Relaxed surfaces of CrZn3Al6W2 (P21/m)

Miller indices refer to the conventional cell with roughly a = 4.8 Å, b = 5.3 Å, c = 13.3 Å, beta = 94.9°. A slab's termination, or an adsorbate's site, needn't be the most stable one. Unless it was free, the lattice is the bulk crystal's, which may come from another functional.

A (001) slab (24 Al, 4 Cr, 8 W and 12 Zn atoms), relaxed in RPBE:
48
Lattice="4.9347 0 0 0 10.7494 0 0 0 26.0944" pbc="T T F"
Zn 0.667 4.031 7.188
Zn 0.667 9.406 7.188
Al 3.197 0.055 7.371
Al 3.197 2.633 7.371
Al 3.197 5.429 7.371
Al 3.197 8.007 7.371
Cr 0.781 1.344 7.579
Cr 0.781 6.718 7.579
Al 4.706 0.002 9.608
Al 4.706 2.686 9.608
W 2.22 4.031 9.618
Al 4.706 5.377 9.608
Al 4.706 8.06 9.608
W 2.22 9.406 9.618
Zn 2.241 1.344 9.653
Zn 2.241 6.718 9.653
Al 1.202 0.002 11.908
W 3.676 1.344 11.938
Al 1.202 2.685 11.908
Zn 3.668 4.031 11.882
Al 1.202 5.377 11.908
W 3.676 6.718 11.938
Al 1.202 8.06 11.908
Zn 3.668 9.406 11.882
Zn 0.179 1.344 14.213
Al 2.646 2.69 14.187
W 0.171 4.031 14.156
Al 2.646 5.372 14.187
Zn 0.179 6.718 14.213
Al 2.646 8.064 14.187
W 0.171 9.406 14.156
Al 2.646 10.747 14.187
Zn 1.606 4.031 16.441
Zn 1.606 9.406 16.441
W 1.627 1.344 16.476
Al 4.076 2.689 16.487
Al 4.076 5.373 16.487
W 1.627 6.718 16.476
Al 4.076 8.064 16.487
Al 4.076 10.748 16.487
Cr 3.067 4.031 18.516
Cr 3.067 9.406 18.516
Al 0.651 2.742 18.723
Al 0.651 5.32 18.723
Al 0.651 8.117 18.723
Al 0.651 10.695 18.723
Zn 3.18 1.344 18.906
Zn 3.18 6.718 18.906

A (001) slab with H added as an adsorbate (48 Al, 8 Cr, 1 H, 16 W and 24 Zn atoms), relaxed in RPBE with the first 48 atoms held:
97
Lattice="9.8693 0 0 0 10.7494 0 0 0 26.0944" pbc="T T F"
Zn 0.667 4.031 5.938
Zn 5.602 4.031 5.938
Zn 0.667 9.406 5.938
Zn 5.602 9.406 5.938
Al 3.197 0.055 6.121
Al 8.131 0.055 6.121
Al 3.197 2.633 6.121
Al 8.131 2.633 6.121
Al 3.197 5.429 6.121
Al 8.131 5.429 6.121
Al 3.197 8.007 6.121
Al 8.131 8.007 6.121
Cr 0.781 1.344 6.329
Cr 5.715 1.344 6.329
Cr 0.781 6.718 6.329
Cr 5.715 6.718 6.329
Al 4.706 0.002 8.358
Al 9.64 0.002 8.358
Zn 2.241 1.344 8.403
Zn 7.176 1.344 8.403
Al 4.706 2.686 8.358
Al 9.64 2.686 8.358
W 2.22 4.031 8.368
W 7.155 4.031 8.368
Al 4.706 5.377 8.358
Al 9.64 5.377 8.358
Zn 2.241 6.718 8.403
Zn 7.176 6.718 8.403
Al 4.706 8.06 8.358
Al 9.64 8.06 8.358
W 2.22 9.406 8.368
W 7.155 9.406 8.368
Zn 3.668 4.031 10.632
Zn 8.603 4.031 10.632
Zn 3.668 9.406 10.632
Zn 8.603 9.406 10.632
Al 1.202 0.002 10.658
Al 6.136 0.002 10.658
W 3.676 1.344 10.688
W 8.611 1.344 10.688
Al 1.202 2.685 10.658
Al 6.136 2.685 10.658
Al 1.202 5.377 10.658
Al 6.136 5.377 10.658
W 3.676 6.718 10.688
W 8.611 6.718 10.688
Al 1.202 8.06 10.658
Al 6.136 8.06 10.658
Al 2.645 2.689 12.936
Al 7.582 2.691 12.937
W 0.172 4.031 12.909
W 5.105 4.03 12.908
Al 2.645 5.372 12.938
Al 7.58 5.373 12.935
Al 2.642 8.064 12.936
Al 7.578 8.063 12.932
W 0.17 9.407 12.907
W 5.101 9.405 12.913
Al 2.645 10.747 12.938
Al 7.575 10.748 12.928
Zn 0.183 1.346 12.963
Zn 5.114 1.343 12.963
Zn 0.182 6.718 12.964
Zn 5.114 6.716 12.962
Al 4.075 0.003 15.244
W 1.629 1.333 15.239
W 6.564 1.343 15.225
Al 4.083 2.693 15.23
Al 9.014 2.687 15.242
Zn 1.607 4.026 15.196
Zn 6.542 4.033 15.193
Al 4.079 5.372 15.241
Al 9.01 5.372 15.235
W 1.628 6.72 15.235
W 6.562 6.72 15.225
Al 4.084 8.06 15.227
Al 9.008 8.062 15.224
Zn 1.604 9.399 15.193
Zn 6.54 9.404 15.189
Al 8.999 10.747 15.208
Cr 3.074 4.026 17.265
Cr 8.005 4.029 17.264
Cr 8.007 9.402 17.252
Cr 3.016 9.451 17.298
Al 0.604 10.675 17.439
Al 0.653 2.729 17.479
Al 5.604 2.759 17.479
Al 0.647 5.304 17.472
Al 5.589 5.332 17.479
Al 0.617 8.087 17.476
Al 5.586 8.114 17.479
Al 5.612 10.691 17.463
Zn 3.243 1.371 17.652
Zn 8.109 1.351 17.67
Zn 3.178 6.736 17.651
Zn 8.107 6.71 17.659
H 2.215 10.419 18.475

A (001) slab with H added as an adsorbate (48 Al, 8 Cr, 1 H, 16 W and 24 Zn atoms), relaxed in RPBE with the first 48 atoms held:
97
Lattice="9.8693 0 0 0 10.7494 0 0 0 26.0944" pbc="T T F"
Zn 0.667 4.031 5.938
Zn 5.602 4.031 5.938
Zn 0.667 9.406 5.938
Zn 5.602 9.406 5.938
Al 3.197 0.055 6.121
Al 8.131 0.055 6.121
Al 3.197 2.633 6.121
Al 8.131 2.633 6.121
Al 3.197 5.429 6.121
Al 8.131 5.429 6.121
Al 3.197 8.007 6.121
Al 8.131 8.007 6.121
Cr 0.781 1.344 6.329
Cr 5.715 1.344 6.329
Cr 0.781 6.718 6.329
Cr 5.715 6.718 6.329
Al 4.706 0.002 8.358
Al 9.64 0.002 8.358
Zn 2.241 1.344 8.403
Zn 7.176 1.344 8.403
Al 4.706 2.686 8.358
Al 9.64 2.686 8.358
W 2.22 4.031 8.368
W 7.155 4.031 8.368
Al 4.706 5.377 8.358
Al 9.64 5.377 8.358
Zn 2.241 6.718 8.403
Zn 7.176 6.718 8.403
Al 4.706 8.06 8.358
Al 9.64 8.06 8.358
W 2.22 9.406 8.368
W 7.155 9.406 8.368
Zn 3.668 4.031 10.632
Zn 8.603 4.031 10.632
Zn 3.668 9.406 10.632
Zn 8.603 9.406 10.632
Al 1.202 0.002 10.658
Al 6.136 0.002 10.658
W 3.676 1.344 10.688
W 8.611 1.344 10.688
Al 1.202 2.685 10.658
Al 6.136 2.685 10.658
Al 1.202 5.377 10.658
Al 6.136 5.377 10.658
W 3.676 6.718 10.688
W 8.611 6.718 10.688
Al 1.202 8.06 10.658
Al 6.136 8.06 10.658
Al 2.643 2.69 12.937
Al 7.578 2.69 12.936
W 0.169 4.029 12.908
W 5.102 4.032 12.908
Al 2.643 5.372 12.938
Al 7.578 5.371 12.935
Al 2.646 8.064 12.942
Al 7.581 8.06 12.93
W 0.171 9.405 12.909
W 5.103 9.407 12.909
Al 2.642 10.747 12.934
Al 7.58 10.748 12.932
Zn 0.18 1.343 12.963
Zn 5.114 1.345 12.964
Zn 0.182 6.718 12.962
Zn 5.113 6.719 12.963
Al 4.078 0.003 15.224
W 1.626 1.343 15.229
W 6.552 1.337 15.238
Al 4.073 2.688 15.238
Al 9.008 2.686 15.236
Zn 1.6 4.03 15.202
Zn 6.534 4.025 15.195
Al 4.076 5.373 15.237
Al 9.009 5.371 15.231
W 1.626 6.718 15.229
W 6.564 6.711 15.221
Al 4.085 8.071 15.247
Al 9.015 8.059 15.226
Zn 1.615 9.406 15.204
Zn 6.562 9.39 15.165
Al 9.015 10.746 15.232
Cr 3.07 4.024 17.275
Cr 7.999 4.032 17.262
Cr 8.005 9.402 17.255
Cr 3.086 9.454 17.286
Al 5.666 10.647 17.43
Al 5.579 2.749 17.487
Al 0.614 2.76 17.492
Al 0.64 5.332 17.473
Al 5.591 5.319 17.473
Al 0.628 8.124 17.469
Al 5.618 8.089 17.482
Al 0.627 10.697 17.475
Zn 3.202 6.73 17.627
Zn 8.112 1.347 17.673
Zn 3.044 1.462 17.696
Zn 8.116 6.714 17.661
H 3.868 10.653 18.304
